Relaxed structures: P63/mmc Cr2AlC(0001) on Fd-3m LaRu2(111)

4 cells of Cr2AlC(0001) on 1 of LaRu2(111), with [2-1-10] along [10-1]; the film is strained by −4.1% and −4.1% in the plane and +2.0% along its normal. The learned potential PET-MAD placed the film on the substrate, for up to three pairs of terminations. DFT then relaxed up to 6 Å on each side of the interface, with the rest of the substrate held and the rest of the film rigid, and the same atoms of each slab alone.

The interface (8 Al, 8 C, 16 Cr, 6 La and 12 Ru atoms), relaxed in r2SCAN+rVV10:
50
Lattice="5.4147 0 0 -2.7073 4.6892 0 0 0 38.4" pbc="T T F"
La 2.704 4.685 6.538
Ru 2.702 0.001 8.049
Ru 1.372 2.322 8.046
Ru 4.055 2.333 8.05
La 2.695 4.685 9.792
Ru -0.011 3.122 10.233
La 2.7 1.561 10.87
Ru 0 1.563 12.508
Ru -1.354 3.908 12.508
Ru 1.354 3.908 12.508
La 2.682 1.547 14.23
Ru 2.662 4.659 14.606
La -0.058 3.107 15.271
Ru 1.284 0.745 17.008
Ru 4.111 0.671 17.002
Ru 2.628 3.215 17.024
La -0.092 3.068 18.63
Ru 2.656 1.525 18.946
Cr 1.285 0.789 20.974
Cr 3.98 0.787 20.97
Cr 2.632 3.127 20.971
Cr -0.067 3.138 21.108
C 2.635 0.031 22.123
C 5.343 0.004 22.101
C 1.305 2.336 22.119
C 3.969 2.338 22.114
Cr -0.07 1.557 23.238
Cr -1.436 3.916 23.241
Cr 1.293 3.916 23.242
Cr 2.639 1.568 23.253
Al 1.282 0.784 25.36
Al 3.993 0.783 25.359
Al -0.071 3.129 25.355
Al 2.637 3.131 25.362
Cr -0.07 1.566 27.466
Cr 2.637 1.566 27.466
Cr -1.424 3.911 27.466
Cr 1.284 3.911 27.466
C 2.637 0.003 28.587
C 5.344 0.003 28.587
C 1.283 2.348 28.587
C 3.991 2.348 28.587
Cr 1.284 0.784 29.692
Cr 3.991 0.784 29.692
Cr -0.07 3.129 29.692
Cr 2.637 3.129 29.692
Al -0.075 1.567 31.865
Al 2.632 1.567 31.865
Al -1.429 3.911 31.865
Al 1.278 3.911 31.865

The strained slab of P63/mmc Cr2AlC(0001) alone (8 Al, 8 C and 16 Cr atoms), relaxed in r2SCAN+rVV10:
32
Lattice="5.4147 0 0 -2.7073 4.6892 0 0 0 24" pbc="T T F"
Cr 1.269 0.779 6.596
Cr 3.977 0.779 6.596
Cr -0.084 3.123 6.596
Cr 2.623 3.123 6.596
C 1.27 2.342 7.664
C 3.977 2.342 7.664
C -0.084 4.686 7.664
C 2.623 4.686 7.664
Cr -0.083 1.56 8.803
Cr 2.624 1.56 8.803
Cr -1.437 3.904 8.803
Cr 1.271 3.904 8.803
Al 1.272 0.777 10.915
Al 3.979 0.777 10.915
Al -0.082 3.121 10.915
Al 2.626 3.121 10.915
Cr -0.082 1.558 13.021
Cr 2.625 1.558 13.021
Cr -1.436 3.902 13.021
Cr 1.272 3.902 13.021
C 1.271 2.34 14.142
C 3.978 2.34 14.142
C -0.082 4.684 14.142
C 2.625 4.684 14.142
Cr 1.272 0.776 15.247
Cr 3.979 0.776 15.247
Cr -0.082 3.12 15.247
Cr 2.625 3.12 15.247
Al -0.088 1.558 17.42
Al 2.62 1.558 17.42
Al -1.441 3.903 17.42
Al 1.266 3.903 17.42

The interface (8 Al, 8 C, 16 Cr, 6 La and 12 Ru atoms), relaxed in r2SCAN+rVV10:
50
Lattice="5.4147 0 0 -2.7073 4.6892 0 0 0 40.32" pbc="T T F"
La 2.704 4.685 7.407
Ru 2.702 0.001 8.918
Ru 1.372 2.322 8.915
Ru 4.055 2.333 8.919
La 2.695 4.685 10.66
Ru -0.011 3.122 11.102
La 2.7 1.561 11.74
Ru 0 1.563 13.377
Ru -1.354 3.908 13.377
Ru 1.354 3.908 13.377
La 2.653 1.587 15.019
Ru 5.309 0.055 15.531
La -0.089 3.121 16.108
Ru 4.24 0.458 17.799
Ru 2.636 2.994 17.839
Ru 1.504 0.777 17.924
La -0.197 2.843 19.498
Ru 2.573 1.219 20.084
Al 4.043 0.474 22.041
Al 1.373 0.458 22.14
Al 2.721 2.78 22.081
Al 0.025 2.795 22.438
Cr 0.029 1.225 24.33
Cr 2.739 1.244 24.295
Cr -1.337 3.595 24.331
Cr 1.402 3.599 24.315
C 1.386 2.026 25.425
C 4.087 2.024 25.433
C 0.031 4.372 25.427
C 2.736 4.369 25.459
Cr 0.03 2.808 26.547
Cr 1.387 0.467 26.558
Cr 4.083 0.465 26.558
Cr 2.734 2.803 26.559
Al 0.03 1.244 28.662
Al 2.737 1.244 28.662
Al -1.324 3.589 28.662
Al 1.383 3.589 28.662
Cr 1.388 0.463 30.766
Cr 4.096 0.463 30.766
Cr 0.035 2.808 30.766
Cr 2.742 2.808 30.766
C 1.387 2.027 31.912
C 4.095 2.027 31.912
C 0.034 4.372 31.912
C 2.741 4.372 31.912
Cr 0.034 1.246 32.998
Cr 2.741 1.246 32.998
Cr -1.32 3.59 32.998
Cr 1.388 3.59 32.998

The strained slab of P63/mmc Cr2AlC(0001) alone (8 Al, 8 C and 16 Cr atoms), relaxed in r2SCAN+rVV10:
32
Lattice="5.4147 0 0 -2.7073 4.6892 0 0 0 24" pbc="T T F"
Al 1.452 0.707 6.618
Al 4.159 0.707 6.618
Al 0.098 3.052 6.618
Al 2.805 3.052 6.618
Cr 0.101 1.487 8.733
Cr 2.808 1.487 8.733
Cr -1.253 3.831 8.733
Cr 1.455 3.831 8.732
C -1.256 2.27 9.858
C 1.452 2.27 9.858
C -2.609 4.615 9.858
C 0.098 4.615 9.858
Cr 1.449 0.709 10.978
Cr 4.156 0.709 10.978
Cr 0.095 3.053 10.979
Cr 2.803 3.053 10.979
Al 0.095 1.489 13.084
Al 2.803 1.489 13.084
Al -1.258 3.834 13.084
Al 1.449 3.834 13.084
Cr 1.454 0.708 15.189
Cr 4.161 0.708 15.189
Cr 0.1 3.053 15.189
Cr 2.807 3.053 15.189
C -1.254 2.272 16.334
C 1.453 2.272 16.334
C -2.608 4.617 16.334
C 0.099 4.617 16.334
Cr 0.1 1.491 17.42
Cr 2.807 1.491 17.42
Cr -1.254 3.835 17.42
Cr 1.453 3.835 17.42
